Relaxed structures from a DFT study of Ti on Si's site at the C core of the basal 90° Shockley partial in SiC (P63mc)

They can include metastable forms and reference structures, such as a clean host or a free molecule. Learned potentials proposed many of the starting structures, and made any amorphous part.

The defect in the dipole's cell (C448Si447Ti), relaxed in r2SCAN:
896
Lattice="19.5527 -20.1928 -1.5565 17.7566 20.1928 1.5522 0 0 12.3107" pbc="T T T"
Si 8.949 -2.404 -0.153
C 8.886 -5.507 -0.058
C 17.579 -17.965 -0.013
Si 19.37 -17.342 -0.008
C 19.455 -15.449 -0.009
Si 15.939 -14.795 -0.011
Si 21.243 -14.823 -0.01
C 15.97 -12.905 -0.011
C 21.283 -12.921 -0.013
Si 14.206 -12.275 -0.012
Si 19.512 -12.288 -0.012
Si 24.852 -12.308 -0.02
C 14.205 -10.402 -0.013
C 19.521 -10.396 -0.012
C 24.865 -10.397 -0.015
Si 12.429 -9.791 -0.014
Si 17.743 -9.766 -0.011
Si 23.084 -9.755 -0.013
Si 28.433 -9.758 -0.017
C 12.411 -7.917 -0.018
C 17.722 -7.874 -0.011
C 23.076 -7.844 -0.011
C 28.442 -7.829 -0.01
Si 8.882 -7.356 -0.033
Si 14.17 -7.282 -0.013
Si 19.491 -7.241 -0.011
Si 24.858 -7.197 -0.01
Si 30.235 -7.204 -0.018
C 14.128 -5.403 -0.012
C 19.438 -5.351 -0.01
C 24.83 -5.285 -0.005
C 30.261 -5.287 -0.021
Si 10.641 -4.893 -0.016
Si 5.407 -4.815 -0.017
Si 15.873 -4.748 -0.01
Si 21.203 -4.706 -0.011
Si 32.082 -4.688 -0.012
Si 26.619 -4.617 0.03
C 10.639 -3.062 -0.002
C 5.488 -2.928 -0.013
C 15.77 -2.856 -0.006
C 21.089 -2.811 -0.013
C 32.164 -2.783 -0.016
Si 13.981 -2.252 -0.004
Si 3.788 -2.239 0.015
Si 19.27 -2.198 -0.008
Si 24.643 -2.115 0.01
Si 30.376 -2.107 -0.029
C 13.767 -0.363 0.011
C 19.063 -0.313 -0.005
C 36.011 -0.303 -0.005
C 26.565 -2.683 0.09
C 4.052 -0.346 0.076
Si 5.928 0.242 0.128
Si 11.963 0.237 0.083
Si 27.171 0.537 0.37
Si 9.382 0.201 1.241
C 8.06 -3.041 1.384
Si 25.081 0.535 1.402
C 8.962 2.096 1.424
C 20.231 -17.98 1.535
C 22.119 -15.465 1.53
C 16.806 -15.432 1.527
Si 18.584 -14.808 1.528
Si 23.918 -14.85 1.523
C 13.326 -12.883 1.528
C 18.623 -12.912 1.527
C 23.953 -12.938 1.522
Si 16.856 -12.281 1.527
Si 22.178 -12.295 1.526
C 11.549 -10.411 1.526
C 16.86 -10.398 1.526
C 22.191 -10.394 1.526
C 27.539 -10.406 1.522
Si 9.772 -9.809 1.524
Si 15.084 -9.776 1.526
Si 20.409 -9.762 1.527
Si 25.76 -9.753 1.524
C 9.764 -7.944 1.513
C 15.063 -7.892 1.524
C 20.392 -7.862 1.528
C 25.762 -7.831 1.528
Si 11.529 -7.327 1.527
Si 16.824 -7.256 1.527
Si 22.168 -7.225 1.528
Si 27.549 -7.186 1.533
C 6.252 -5.461 1.52
C 11.508 -5.466 1.531
C 16.772 -5.371 1.528
C 22.12 -5.331 1.529
C 27.558 -5.267 1.546
Si 8.024 -4.886 1.467
Si 13.24 -4.786 1.528
Si 18.527 -4.726 1.528
Si 23.893 -4.675 1.532
Si 29.385 -4.655 1.532
C 2.887 -2.872 1.545
C 13.163 -2.894 1.537
C 18.412 -2.833 1.529
C 23.778 -2.781 1.534
C 29.456 -2.758 1.533
Si 6.366 -2.362 1.536
Si 11.389 -2.309 1.529
Si 16.608 -2.216 1.535
Si 21.941 -2.175 1.53
Si 33.118 -2.173 1.527
C 16.389 -0.331 1.549
C 21.697 -0.293 1.528
C 33.361 -0.28 1.501
Si 19.899 0.328 1.536
Si 35.162 0.337 1.525
Si 29.927 0.395 1.524
C 14.381 2.179 1.543
C 19.727 2.221 1.537
C 24.912 2.386 1.549
Si 5.179 2.797 1.548
Si 10.747 2.761 1.516
Si 16.154 2.822 1.54
Si 21.47 2.865 1.537
Si 31.858 2.894 1.544
C 5.247 4.698 1.537
C 10.685 4.664 1.529
C 16.067 4.713 1.538
C 21.397 4.749 1.543
C 31.921 4.78 1.543
Si 7.054 5.31 1.51
Si 12.468 5.317 1.535
Si 17.838 5.355 1.539
Si 23.147 5.403 1.55
Si 28.426 5.458 1.548
C 7.076 7.232 1.526
C 12.443 7.228 1.538
C 17.798 7.251 1.541
C 23.119 7.282 1.547
C 28.426 7.322 1.543
Si 10.654 7.858 1.536
Si 16.013 7.87 1.541
Si 21.342 7.886 1.543
Si 26.651 7.915 1.548
C 10.658 9.776 1.541
C 16.007 9.765 1.543
C 21.328 9.764 1.542
C 26.643 9.775 1.539
Si 14.23 10.403 1.542
Si 19.558 10.396 1.543
Si 24.867 10.381 1.541
C 24.864 12.248 1.537
C 14.252 12.31 1.546
C 19.571 12.286 1.545
Si 16.04 12.93 1.546
Si 21.346 12.898 1.543
C 16.096 14.824 1.55
C 21.388 14.78 1.545
Si 27.662 -2.092 1.606
C 11.144 -0.418 1.608
C 1.343 -0.317 1.553
Si 3.15 0.302 1.572
Si 14.564 0.286 1.571
C 3.351 2.194 1.554
C 30.084 2.288 1.558
Si 26.663 2.991 1.601
C 26.666 4.846 1.573
Si 17.892 15.45 1.551
C 18.005 17.346 1.557
Si 16.256 17.995 1.553
C 28.157 -0.239 1.737
C 6.739 -0.526 1.767
C 8.265 -0.533 2.499
Si 8.803 -2.362 2.919
Si 8.882 -7.344 3.049
C 8.878 -5.484 3.026
Si 24.685 -2.119 3.042
C 24.414 -0.237 2.998
C 30.821 -0.248 3.014
Si 22.559 0.36 3.045
Si 7.938 2.723 2.978
C 7.952 4.646 3.028
C 17.574 -17.964 3.067
Si 19.366 -17.341 3.071
C 19.452 -15.448 3.068
Si 15.95 -14.782 3.067
Si 21.24 -14.822 3.067
C 15.977 -12.897 3.067
C 21.282 -12.92 3.065
Si 14.209 -12.277 3.068
Si 19.511 -12.288 3.066
Si 24.854 -12.31 3.058
C 14.207 -10.405 3.066
C 19.52 -10.396 3.066
C 24.866 -10.397 3.063
Si 12.432 -9.796 3.064
Si 17.742 -9.767 3.066
Si 23.084 -9.755 3.065
Si 28.433 -9.757 3.063
C 12.418 -7.928 3.06
C 17.72 -7.874 3.066
C 23.077 -7.845 3.066
C 28.442 -7.828 3.073
Si 14.173 -7.284 3.062
Si 19.489 -7.242 3.066
Si 24.859 -7.198 3.067
Si 30.235 -7.204 3.075
C 14.133 -5.406 3.062
C 19.435 -5.352 3.067
C 24.833 -5.289 3.068
C 30.263 -5.287 3.083
Si 5.407 -4.82 3.07
Si 10.616 -4.834 3.051
Si 15.874 -4.746 3.067
Si 21.2 -4.708 3.067
Si 32.088 -4.696 3.074
Si 26.623 -4.62 3.074
C 5.492 -2.942 3.082
C 10.571 -2.939 3.059
C 15.77 -2.853 3.072
C 21.081 -2.816 3.067
C 32.183 -2.801 3.079
C 26.573 -2.688 3.077
Si 3.782 -2.248 3.086
Si 13.979 -2.247 3.08
Si 19.264 -2.199 3.069
Si 30.414 -2.111 3.07
C 13.7 -0.364 3.132
C 3.969 -0.35 3.115
C 19.048 -0.315 3.066
C 36.001 -0.302 3.076
Si 0.503 0.321 3.095
Si 17.248 0.311 3.077
Si 32.564 0.361 3.052
C 6.066 2.131 3.072
C 11.662 2.124 3.084
C 17.071 2.204 3.075
C 22.356 2.247 3.078
C 32.711 2.255 3.077
C 27.528 2.377 3.147
Si 2.486 2.831 3.095
Si 13.453 2.784 3.084
Si 18.827 2.843 3.074
Si 24.072 2.929 3.099
Si 34.485 2.871 3.077
Si 29.278 2.999 3.093
C 13.377 4.683 3.076
C 18.741 4.73 3.077
C 24.031 4.801 3.099
C 29.301 4.851 3.082
Si 9.757 5.284 3.063
Si 15.157 5.336 3.078
Si 20.501 5.373 3.08
Si 25.783 5.444 3.106
Si 31.071 5.436 3.082
C 9.757 7.212 3.073
C 15.122 7.24 3.079
C 20.463 7.262 3.081
C 25.77 7.31 3.091
Si 7.977 7.866 3.069
Si 13.333 7.862 3.079
Si 18.683 7.878 3.08
Si 23.994 7.903 3.085
Si 29.31 7.918 3.082
C 13.332 9.769 3.081
C 18.672 9.765 3.081
C 23.983 9.769 3.08
Si 11.554 10.422 3.08
Si 16.899 10.399 3.082
Si 22.21 10.389 3.081
C 11.569 12.346 3.084
C 16.919 12.298 3.084
C 22.215 12.268 3.082
Si 18.699 12.918 3.085
Si 23.988 12.865 3.076
Si 13.367 12.953 3.083
C 18.753 14.808 3.088
C 13.412 14.853 3.085
Si 20.538 15.427 3.087
Si 15.222 15.468 3.088
C 15.329 17.366 3.09
Si 18.91 17.979 3.097
Si 5.762 0.24 3.154
Si 11.82 0.223 3.191
Si 27.877 0.565 3.442
Si 8.33 0.214 4.304
C 8.055 -3.009 4.508
Si 29.971 0.541 4.472
C 8.792 2.084 4.507
C 20.23 -17.978 4.609
Si 22.036 -17.358 4.613
C 22.118 -15.463 4.605
C 16.804 -15.434 4.606
Si 18.584 -14.809 4.608
Si 23.918 -14.848 4.598
C 13.323 -12.89 4.607
C 18.623 -12.913 4.606
C 23.953 -12.937 4.597
Si 16.857 -12.281 4.607
Si 22.178 -12.294 4.603
C 11.55 -10.412 4.603
C 16.86 -10.398 4.606
C 22.191 -10.394 4.604
C 27.538 -10.406 4.599
Si 9.773 -9.81 4.6
Si 15.085 -9.775 4.604
Si 20.409 -9.761 4.605
Si 25.76 -9.751 4.602
C 9.766 -7.947 4.587
C 15.063 -7.891 4.602
C 20.394 -7.86 4.605
C 25.761 -7.828 4.607
Si 11.529 -7.325 4.59
Si 16.825 -7.257 4.604
Si 22.17 -7.223 4.605
Si 27.544 -7.177 4.612
C 6.256 -5.464 4.601
C 11.508 -5.46 4.582
C 16.773 -5.372 4.605
C 22.127 -5.325 4.606
C 27.535 -5.243 4.624
Si 8.02 -4.87 4.562
Si 13.248 -4.799 4.601
Si 18.527 -4.727 4.606
Si 23.905 -4.668 4.605
Si 29.34 -4.603 4.609
C 2.889 -2.866 4.626
C 13.182 -2.918 4.609
C 18.414 -2.834 4.608
C 23.812 -2.766 4.596
C 29.338 -2.629 4.605
Si 11.415 -2.364 4.626
Si 6.374 -2.3 4.617
Si 16.614 -2.218 4.611
Si 21.953 -2.173 4.599
Si 33.128 -2.174 4.609
C 1.358 -0.317 4.644
C 16.412 -0.331 4.615
C 21.698 -0.293 4.574
C 33.361 -0.282 4.607
Si 14.602 0.287 4.63
Si 19.898 0.328 4.594
Si 35.159 0.338 4.618
Si 25.121 0.387 4.598
C 3.366 2.189 4.637
C 14.4 2.181 4.616
C 19.723 2.22 4.611
C 24.959 2.285 4.631
C 30.142 2.391 4.621
Si 10.681 2.689 4.596
Si 5.199 2.783 4.631
Si 16.164 2.825 4.615
Si 21.464 2.865 4.614
Si 31.892 2.937 4.618
C 10.652 4.625 4.606
C 5.254 4.689 4.617
C 16.073 4.715 4.616
C 21.394 4.751 4.619
C 26.663 4.833 4.649
C 31.941 4.809 4.619
Si 7.061 5.298 4.589
Si 12.451 5.298 4.612
Si 17.841 5.357 4.617
Si 23.141 5.416 4.626
Si 28.426 5.447 4.631
C 7.079 7.225 4.604
C 12.435 7.219 4.615
C 17.8 7.252 4.619
C 23.115 7.29 4.624
C 28.426 7.315 4.623
Si 10.652 7.86 4.611
Si 16.014 7.871 4.618
Si 21.34 7.89 4.621
Si 26.651 7.913 4.626
C 10.658 9.777 4.617
C 16.007 9.766 4.62
C 21.327 9.766 4.62
C 26.643 9.773 4.617
Si 14.23 10.406 4.619
Si 19.557 10.396 4.621
Si 24.868 10.383 4.618
C 14.251 12.313 4.622
C 19.57 12.286 4.623
C 24.866 12.253 4.614
Si 16.041 12.931 4.623
Si 21.345 12.897 4.622
C 16.095 14.826 4.626
C 21.387 14.778 4.625
Si 17.891 15.451 4.628
C 18.003 17.349 4.635
Si 16.253 17.995 4.631
Si 27.381 -2.064 4.673
C 6.587 -0.403 4.699
Si 3.177 0.298 4.671
Si 26.67 2.973 4.675
C 11.021 -0.533 4.83
C 26.896 -0.232 4.798
C 9.482 -0.553 5.513
Si 8.977 -2.386 5.978
C 17.579 -17.965 6.143
Si 19.37 -17.342 6.148
C 19.455 -15.449 6.146
Si 15.939 -14.795 6.145
Si 21.243 -14.823 6.145
C 15.97 -12.905 6.144
C 21.284 -12.921 6.143
Si 14.206 -12.275 6.144
Si 19.512 -12.288 6.144
Si 24.852 -12.308 6.136
C 14.205 -10.402 6.142
C 19.521 -10.396 6.143
C 24.865 -10.397 6.141
Si 12.429 -9.792 6.142
Si 17.743 -9.766 6.143
Si 23.084 -9.755 6.143
Si 28.432 -9.758 6.139
C 12.412 -7.918 6.137
C 17.722 -7.874 6.143
C 23.076 -7.844 6.144
C 28.442 -7.829 6.146
Si 8.883 -7.355 6.123
Si 14.172 -7.284 6.142
Si 19.491 -7.242 6.144
Si 24.858 -7.197 6.146
Si 30.235 -7.204 6.138
C 8.89 -5.506 6.096
C 14.132 -5.408 6.143
C 19.438 -5.352 6.144
C 30.261 -5.287 6.134
Si 10.645 -4.891 6.137
Si 5.408 -4.813 6.138
Si 15.877 -4.75 6.146
Si 21.203 -4.707 6.144
Si 32.082 -4.688 6.144
C 10.655 -3.06 6.147
C 5.489 -2.926 6.143
C 21.09 -2.812 6.14
C 32.164 -2.783 6.139
Si 19.271 -2.198 6.144
Si 30.376 -2.107 6.126
C 19.068 -0.313 6.143
C 24.236 -0.261 6.101
C 30.643 -0.216 6.079
Si 22.492 0.35 6.126
Si 32.497 0.371 6.125
C 11.687 2.127 6.136
C 22.347 2.246 6.149
Si 7.949 2.727 6.092
Si 13.468 2.796 6.146
C 7.955 4.65 6.125
Si 9.755 5.296 6.137
C 9.756 7.221 6.147
Si 7.976 7.868 6.145
C 24.83 -5.285 6.15
Si 26.619 -4.617 6.185
C 15.778 -2.859 6.151
C 26.565 -2.683 6.246
Si 13.993 -2.256 6.153
Si 3.788 -2.238 6.171
Si 24.643 -2.116 6.165
C 13.794 -0.367 6.171
C 4.052 -0.345 6.232
C 36.011 -0.303 6.151
Si 12 0.234 6.212
Si 0.498 0.323 6.169
Si 17.258 0.311 6.153
C 6.096 2.142 6.188
C 17.073 2.204 6.154
C 32.699 2.257 6.156
C 27.516 2.354 6.226
Si 18.829 2.841 6.153
Si 24.066 2.933 6.153
Si 29.269 2.947 6.175
Si 34.481 2.868 6.159
C 13.382 4.69 6.151
C 18.743 4.729 6.156
C 24.028 4.802 6.158
C 29.294 4.82 6.168
Si 15.161 5.34 6.153
Si 20.502 5.373 6.158
Si 25.783 5.442 6.18
Si 31.064 5.425 6.16
C 15.124 7.242 6.156
C 20.464 7.262 6.16
C 25.769 7.309 6.167
Si 13.334 7.863 6.153
Si 18.684 7.878 6.158
Si 23.994 7.902 6.163
Si 29.311 7.919 6.16
C 13.334 9.768 6.156
C 18.672 9.765 6.159
C 23.983 9.769 6.158
Si 11.555 10.417 6.157
Si 16.898 10.4 6.159
Si 22.211 10.389 6.159
C 11.575 12.334 6.162
C 16.918 12.298 6.162
C 22.216 12.269 6.159
Si 13.369 12.95 6.163
Si 18.699 12.918 6.162
Si 23.99 12.864 6.155
C 13.418 14.849 6.167
C 18.753 14.809 6.166
Si 20.538 15.43 6.166
Si 15.225 15.467 6.167
C 15.335 17.365 6.17
Si 18.912 17.98 6.178
Si 5.929 0.245 6.286
Si 27.171 0.537 6.525
Si 9.406 0.212 7.364
C 8.071 -3.029 7.524
Si 8.029 -4.878 7.616
Si 25.08 0.534 7.557
C 8.966 2.102 7.57
C 20.231 -17.98 7.69
C 22.119 -15.465 7.686
C 16.806 -15.432 7.683
Si 18.584 -14.808 7.683
Si 23.919 -14.85 7.679
C 13.326 -12.883 7.683
C 18.623 -12.912 7.682
C 23.953 -12.938 7.677
Si 16.857 -12.281 7.682
Si 22.178 -12.295 7.681
C 11.549 -10.411 7.682
C 16.86 -10.398 7.681
C 22.191 -10.394 7.682
C 27.539 -10.406 7.677
Si 9.773 -9.809 7.68
Si 15.085 -9.777 7.682
Si 20.409 -9.762 7.682
Si 25.76 -9.753 7.68
C 9.765 -7.944 7.669
C 15.064 -7.894 7.68
C 20.392 -7.862 7.683
C 25.762 -7.83 7.684
Si 11.53 -7.328 7.681
Si 16.826 -7.259 7.681
Si 22.168 -7.225 7.683
Si 27.549 -7.186 7.689
C 6.256 -5.457 7.674
C 11.511 -5.467 7.684
C 16.776 -5.376 7.682
C 22.12 -5.331 7.684
C 27.557 -5.267 7.701
Si 13.245 -4.791 7.681
Si 18.53 -4.728 7.683
Si 23.893 -4.676 7.687
Si 29.385 -4.655 7.687
C 2.887 -2.871 7.7
C 13.177 -2.904 7.692
C 18.42 -2.835 7.684
C 23.778 -2.781 7.689
C 29.456 -2.758 7.688
Si 6.372 -2.358 7.687
Si 11.409 -2.318 7.681
Si 16.621 -2.22 7.69
Si 21.941 -2.175 7.685
Si 33.118 -2.173 7.683
C 11.156 -0.44 7.702
C 1.343 -0.317 7.708
C 16.422 -0.332 7.694
C 21.697 -0.293 7.682
C 33.361 -0.28 7.656
Si 3.149 0.303 7.726
Si 14.604 0.278 7.719
Si 19.899 0.327 7.69
Si 35.162 0.337 7.681
Si 29.927 0.395 7.679
C 3.352 2.195 7.709
C 14.39 2.177 7.694
C 19.727 2.22 7.693
C 30.084 2.288 7.713
C 24.912 2.386 7.705
Si 5.18 2.799 7.703
Si 10.744 2.785 7.656
Si 16.159 2.822 7.693
Si 21.47 2.865 7.692
Si 31.858 2.894 7.699
C 5.248 4.699 7.692
C 10.68 4.682 7.671
C 16.07 4.714 7.693
C 21.397 4.749 7.698
C 26.665 4.846 7.728
C 31.921 4.78 7.699
Si 7.055 5.31 7.665
Si 12.468 5.323 7.688
Si 17.84 5.356 7.694
Si 23.147 5.403 7.705
Si 28.426 5.458 7.703
C 7.077 7.232 7.682
C 12.444 7.232 7.693
C 17.799 7.251 7.696
C 23.119 7.282 7.702
C 28.426 7.322 7.698
Si 10.653 7.859 7.69
Si 16.014 7.872 7.696
Si 21.342 7.887 7.699
Si 26.651 7.915 7.703
C 10.658 9.776 7.695
C 16.007 9.766 7.698
C 21.329 9.765 7.698
C 26.644 9.775 7.694
Si 14.23 10.404 7.698
Si 19.558 10.396 7.698
Si 24.867 10.382 7.696
C 24.866 12.249 7.692
C 14.252 12.31 7.701
C 19.572 12.287 7.7
Si 16.04 12.93 7.702
Si 21.347 12.898 7.699
C 16.096 14.824 7.705
C 21.388 14.78 7.701
Si 17.891 15.45 7.706
C 18.004 17.346 7.713
Si 16.256 17.995 7.709
Si 27.662 -2.092 7.762
Si 26.663 2.991 7.756
C 6.748 -0.522 7.922
C 28.157 -0.239 7.892
C 8.285 -0.527 8.639
Si 8.807 -2.36 9.066
Si 7.94 2.718 9.132
C 17.575 -17.964 9.222
Si 19.366 -17.341 9.226
C 19.452 -15.448 9.223
Si 15.95 -14.782 9.223
Si 21.241 -14.822 9.223
C 15.977 -12.897 9.222
C 21.282 -12.92 9.22
Si 14.209 -12.277 9.223
Si 19.511 -12.288 9.222
Si 24.855 -12.31 9.214
C 14.207 -10.405 9.222
C 19.52 -10.396 9.222
C 24.867 -10.398 9.219
Si 12.432 -9.796 9.22
Si 17.742 -9.767 9.222
Si 23.084 -9.756 9.22
Si 28.433 -9.758 9.219
C 12.418 -7.927 9.216
C 17.72 -7.875 9.222
C 23.077 -7.845 9.222
C 28.442 -7.829 9.228
Si 8.882 -7.342 9.203
Si 14.174 -7.284 9.219
Si 19.49 -7.243 9.222
Si 24.859 -7.198 9.223
Si 30.235 -7.204 9.23
C 8.877 -5.482 9.178
C 14.135 -5.407 9.219
C 19.436 -5.353 9.224
C 24.833 -5.289 9.223
C 30.263 -5.287 9.239
Si 5.408 -4.819 9.223
Si 10.618 -4.837 9.204
Si 15.882 -4.755 9.223
Si 21.201 -4.709 9.223
Si 32.088 -4.696 9.23
Si 26.622 -4.62 9.23
C 5.494 -2.941 9.232
C 10.573 -2.942 9.207
C 15.79 -2.871 9.228
C 21.083 -2.817 9.223
C 32.183 -2.801 9.234
C 26.573 -2.687 9.233
Si 14.008 -2.264 9.232
Si 3.784 -2.248 9.239
Si 19.268 -2.201 9.226
Si 24.684 -2.119 9.198
Si 30.413 -2.111 9.225
C 19.054 -0.317 9.224
C 36 -0.302 9.232
C 24.412 -0.237 9.154
C 30.82 -0.248 9.17
Si 17.256 0.309 9.233
Si 22.557 0.359 9.201
Si 32.564 0.361 9.208
C 6.066 2.132 9.226
C 11.642 2.218 9.217
C 17.072 2.203 9.231
C 22.356 2.246 9.234
C 32.711 2.255 9.232
Si 13.461 2.793 9.23
Si 18.827 2.843 9.23
Si 34.485 2.871 9.233
Si 29.277 2.999 9.248
C 7.954 4.642 9.183
C 13.382 4.692 9.229
C 18.742 4.73 9.233
C 29.301 4.851 9.238
Si 9.757 5.287 9.216
Si 15.161 5.34 9.233
Si 20.501 5.373 9.236
Si 31.071 5.436 9.237
C 9.757 7.215 9.228
C 15.124 7.243 9.235
C 20.463 7.262 9.237
C 25.77 7.31 9.246
Si 7.977 7.867 9.224
Si 13.334 7.864 9.234
Si 18.683 7.878 9.235
Si 23.994 7.903 9.241
Si 29.311 7.918 9.238
C 13.332 9.77 9.237
C 18.672 9.765 9.237
C 23.983 9.769 9.236
Si 11.553 10.422 9.235
Si 16.899 10.4 9.237
Si 22.211 10.39 9.236
C 11.569 12.345 9.239
C 16.919 12.298 9.24
C 22.216 12.27 9.237
Si 18.699 12.918 9.24
Si 23.99 12.867 9.231
Si 13.367 12.952 9.239
C 18.753 14.808 9.243
C 13.412 14.852 9.241
Si 20.538 15.427 9.242
Si 15.222 15.468 9.243
C 15.328 17.366 9.245
C 13.821 -0.408 9.261
C 3.97 -0.35 9.267
Si 5.763 0.241 9.306
Si 0.503 0.321 9.251
C 27.527 2.377 9.303
Si 2.486 2.831 9.25
Si 24.072 2.929 9.255
C 24.031 4.8 9.255
Si 25.783 5.444 9.262
Si 18.91 17.979 9.252
Ti 11.837 0.217 9.42
Si 27.877 0.565 9.598
Si 8.334 0.205 10.476
Si 29.971 0.541 10.628
C 9.765 -7.946 10.741
Si 11.528 -7.325 10.746
C 11.505 -5.459 10.739
Si 8.019 -4.87 10.715
C 8.055 -3.008 10.66
C 21.697 -0.293 10.732
C 8.791 2.078 10.668
Si 7.063 5.296 10.745
C 20.23 -17.978 10.764
Si 22.036 -17.359 10.768
C 22.118 -15.464 10.76
C 16.804 -15.434 10.762
Si 18.584 -14.809 10.763
Si 23.918 -14.848 10.754
C 13.323 -12.889 10.762
C 18.623 -12.913 10.761
C 23.953 -12.937 10.753
Si 16.857 -12.281 10.762
Si 22.178 -12.295 10.758
C 11.55 -10.411 10.759
C 16.86 -10.398 10.762
C 22.191 -10.394 10.759
C 27.538 -10.407 10.754
Si 9.773 -9.81 10.755
Si 15.084 -9.775 10.76
Si 20.409 -9.761 10.76
Si 25.76 -9.752 10.758
C 15.063 -7.891 10.759
C 20.394 -7.86 10.761
C 25.761 -7.828 10.762
Si 16.825 -7.258 10.762
Si 22.17 -7.223 10.761
Si 27.544 -7.177 10.767
C 6.256 -5.464 10.756
C 16.775 -5.375 10.764
C 22.127 -5.325 10.762
C 27.535 -5.243 10.78
Si 13.244 -4.795 10.756
Si 18.529 -4.728 10.763
Si 23.904 -4.668 10.76
Si 29.339 -4.603 10.764
C 2.89 -2.866 10.78
C 13.17 -2.909 10.76
C 18.417 -2.836 10.766
C 23.811 -2.766 10.752
C 29.338 -2.63 10.76
Si 11.39 -2.366 10.783
Si 6.372 -2.3 10.769
Si 16.618 -2.221 10.768
Si 21.952 -2.173 10.756
Si 33.128 -2.174 10.765
Si 27.381 -2.064 10.828
C 6.582 -0.403 10.846
C 1.359 -0.317 10.798
C 16.425 -0.333 10.78
C 33.361 -0.282 10.763
Si 3.179 0.298 10.825
Si 14.616 0.278 10.784
Si 19.896 0.327 10.753
Si 35.159 0.338 10.774
Si 25.12 0.387 10.753
C 3.367 2.188 10.792
C 14.396 2.177 10.768
C 19.722 2.22 10.768
C 24.959 2.285 10.786
C 30.142 2.391 10.777
Si 10.67 2.7 10.752
Si 5.201 2.783 10.786
Si 16.163 2.824 10.769
Si 21.464 2.865 10.77
Si 31.892 2.937 10.773
Si 26.67 2.973 10.83
C 10.649 4.635 10.768
C 5.255 4.688 10.773
C 16.072 4.714 10.771
C 21.394 4.75 10.774
C 26.663 4.833 10.804
C 31.941 4.809 10.774
Si 12.451 5.3 10.768
Si 17.841 5.356 10.772
Si 23.141 5.416 10.781
Si 28.426 5.447 10.786
C 7.08 7.224 10.76
C 12.435 7.219 10.77
C 17.8 7.252 10.774
C 23.115 7.29 10.779
C 28.426 7.315 10.779
Si 10.652 7.858 10.768
Si 16.015 7.872 10.773
Si 21.339 7.89 10.776
Si 26.651 7.913 10.782
C 10.658 9.776 10.773
C 16.007 9.767 10.775
C 21.327 9.767 10.775
C 26.643 9.773 10.772
Si 14.23 10.406 10.775
Si 19.557 10.396 10.776
Si 24.868 10.383 10.773
C 14.251 12.313 10.778
C 19.571 12.286 10.778
C 24.866 12.254 10.769
Si 16.041 12.931 10.779
Si 21.346 12.897 10.777
C 16.095 14.826 10.781
C 21.388 14.778 10.779
Si 17.891 15.451 10.783
C 18.003 17.349 10.79
Si 16.253 17.995 10.786
C 26.895 -0.232 10.953
C 10.871 -0.544 11.083
C 9.42 -0.577 11.753
C 30.643 -0.216 12.234
C 24.236 -0.261 12.257
Si 0.499 0.323 12.325
Si 17.25 0.311 12.319
Si 22.492 0.35 12.282
Si 32.497 0.372 12.28
C 6.096 2.14 12.344
C 11.684 2.131 12.294
C 17.069 2.204 12.312
C 22.347 2.246 12.304
C 32.699 2.257 12.311
Si 7.949 2.723 12.254
Si 13.465 2.796 12.302
Si 18.826 2.841 12.31
Si 24.066 2.934 12.308
Si 29.269 2.947 12.331
Si 34.481 2.868 12.314
C 7.956 4.647 12.283
C 13.381 4.689 12.306
C 18.742 4.729 12.312
C 24.028 4.802 12.313
C 29.294 4.82 12.324
Si 9.756 5.291 12.301
Si 15.16 5.339 12.308
Si 20.501 5.372 12.314
Si 25.783 5.442 12.336
Si 31.064 5.425 12.315
C 9.757 7.217 12.307
C 15.124 7.241 12.311
C 20.463 7.261 12.315
C 25.769 7.309 12.323
Si 7.976 7.867 12.302
Si 13.334 7.861 12.309
Si 18.683 7.878 12.314
Si 23.994 7.902 12.318
Si 29.311 7.919 12.315
C 13.334 9.767 12.312
C 18.672 9.765 12.315
C 23.983 9.769 12.313
Si 11.556 10.417 12.313
Si 16.898 10.4 12.315
Si 22.211 10.389 12.314
C 11.575 12.334 12.317
C 16.918 12.298 12.317
C 22.216 12.269 12.314
Si 13.369 12.95 12.319
Si 18.699 12.918 12.317
Si 23.99 12.864 12.31
C 13.418 14.849 12.323
C 18.753 14.809 12.321
Si 20.539 15.429 12.321
Si 15.225 15.467 12.322
C 15.335 17.365 12.326
Si 18.913 17.98 12.332
C 27.516 2.354 12.381
